Relaxed structures from a DFT study of these cases:
- the sublimation Ru2(C5H4Me)2(CO)4(s) → Ru2(C5H4Me)2(CO)4(g); molecular crystal, 2 formula units per primitive cell
- the sublimation 1/2 Ru2(C5H4Me)2(CO)4(s) → RuC8H7O2(g); molecular crystal, 2 formula units per primitive cell
- solid Ru2(C5H4Me)2(CO)4; molecular crystal, 2 formula units per primitive cell
- gaseous Ru2(C5H4Me)2(CO)4; 2 formula units per primitive cell
- gaseous RuC8H7O2, the monomer of Ru2(C5H4Me)2(CO)4; 2 formula units per primitive cell

They can include metastable forms, forms that only their symmetry keeps from distorting, and reference structures, such as a clean host or a free molecule. Many lattices were held, and may come from another functional.

The crystal (RuC8H7O2), relaxed in rev-vdW-DF2 with the lattice free:
{"group": "P2_1/c", "cell": {"a": 7.9, "b": 11.897, "c": 8.188, "beta": 99.63}, "sites": [["C", "4e", 0.0504, 0.1851, 0.9152], ["C", "4e", 0.1088, 0.0265, 0.7135], ["C", "4e", 0.1543, 0.1277, 0.8036], ["C", "4e", 0.2346, 0.0051, 0.6075], ["C", "4e", 0.3135, 0.1657, 0.7596], ["C", "4e", 0.335, 0.6624, 0.4089], ["C", "4e", 0.359, 0.0921, 0.6351], ["C", "4e", 0.3766, 0.0274, 0.1164], ["H", "4e", 0.0058, 0.0231, 0.2802], ["H", "4e", 0.0196, 0.6238, 0.5206], ["H", "4e", 0.0459, 0.7401, 0.6587], ["H", "4e", 0.1305, 0.2374, 0.0083], ["H", "4e", 0.2319, 0.5641, 0.0204], ["H", "4e", 0.3822, 0.2416, 0.807], ["H", "4e", 0.4719, 0.1001, 0.5761], ["O", "4e", 0.2816, 0.0502, 0.2111], ["O", "4e", 0.309, 0.7414, 0.9258], ["Ru", "4e", 0.364, 0.5108, 0.3731]]}

A free molecule (16 C, 14 H, 4 O and 2 Ru atoms), relaxed in rev-vdW-DF2:
36
pbc="F F F"
H -0.558 -1.961 -3.14
H 0.452 -3.374 -3.517
H 1.202 -1.766 -3.35
H 0.558 1.961 3.14
H -0.452 3.374 3.517
H -1.202 1.766 3.35
H 2.364 -3.321 1.324
H -0.322 -3.481 1.655
H -2.364 3.321 -1.324
H 0.322 3.481 -1.655
H 2.854 -2.678 -1.271
H -1.477 -2.914 -0.731
H -2.854 2.678 1.271
H 1.477 2.914 0.731
O 2.712 0.422 1.971
O -2.712 -0.422 -1.971
O -1.506 -0.616 2.154
O 1.506 0.616 -2.154
C 1.957 -0.16 1.291
C -1.957 0.16 -1.291
C -0.834 -0.345 1.207
C 0.834 0.345 -1.207
C 0.419 -2.427 -2.953
C -0.419 2.427 2.953
C 1.611 -3.145 0.558
C 0.199 -3.255 0.729
C -1.611 3.145 -0.558
C -0.199 3.255 -0.729
C 1.873 -2.812 -0.82
C -0.407 -2.943 -0.528
C -1.873 2.812 0.82
C 0.407 2.943 0.528
C 0.623 -2.698 -1.496
C -0.623 2.698 1.496
Ru 0.775 -1.106 0.222
Ru -0.775 1.106 -0.222

A free molecule (16 C, 14 H, 4 O and 2 Ru atoms), relaxed in rev-vdW-DF2:
36
pbc="F F F"
H -1.666 -1.791 2.746
H -2.694 -3.156 2.24
H -2.86 -1.578 1.439
H 2.473 3.727 1.492
H 1.37 2.557 2.26
H 2.703 1.986 1.223
H 0.044 -3.482 -2.207
H 1.827 -3.945 -0.218
H -1.719 3.667 -1.594
H 0.272 2.664 -3.135
H -2.2 -2.468 -1.075
H 0.664 -3.237 2.135
H -0.848 3.715 0.981
H 2.353 2.073 -1.501
O 3.367 -0.448 -0.139
O -3.32 0.326 -0.654
O -0.134 0.346 2.259
O 0.182 -0.47 -3.069
C 2.244 -0.782 -0.154
C -2.197 0.661 -0.638
C -0.064 0.166 1.081
C 0.112 -0.29 -1.893
C -2.135 -2.277 1.879
C 1.944 2.771 1.347
C -0.119 -3.316 -1.146
C 0.826 -3.535 -0.1
C -0.747 3.329 -1.244
C 0.309 2.824 -2.061
C -1.297 -2.769 -0.547
C 0.208 -3.166 1.15
C -0.284 3.361 0.121
C 1.4 2.502 -1.195
C -1.112 -2.703 0.874
C 1.052 2.86 0.151
Ru 0.475 -1.334 -0.181
Ru -0.428 1.21 -0.624

A free molecule (8 C, 7 H, 2 O and 1 Ru atoms, net moment 1 μB), relaxed in rev-vdW-DF2:
18
pbc="F F F"
H -0.91 -0.009 -2.55
H -0.193 -1.635 -2.623
H 0.86 -0.205 -2.496
H 1.05 -1.276 2.438
H -1.644 -1.063 2.343
H 2.002 -1.002 -0.095
H -2.357 -0.645 -0.237
O 2.306 2.544 1.909
O -0.787 3.179 -1.16
C 1.372 1.974 1.501
C -0.516 2.366 -0.365
C -0.094 -0.637 -2.164
C 0.453 -1.099 1.547
C -0.967 -1.005 1.494
C 0.959 -0.951 0.206
C -1.342 -0.761 0.137
C -0.15 -0.749 -0.674
Ru -0.042 0.973 0.79

A free molecule (8 C, 7 H, 2 O and 1 Ru atoms, net moment 1 μB), relaxed in rev-vdW-DF2:
18
pbc="F F F"
H -1.7 2.556 -0.38
H -0.005 2.481 -0.919
H -0.388 2.545 0.82
H -0.782 -2.49 -1.379
H -1.455 -2.384 1.239
H -0.301 0.05 -2.222
H -1.382 0.209 2.015
O 2.686 1.253 1.815
O 3.238 -1.742 -1.359
C 2.044 0.435 1.282
C 2.373 -1.388 -0.657
C -0.708 2.134 -0.148
C -0.838 -1.592 -0.768
C -1.211 -1.534 0.606
C -0.581 -0.248 -1.215
C -1.148 -0.169 1.022
C -0.778 0.641 -0.112
Ru 0.934 -0.757 0.361
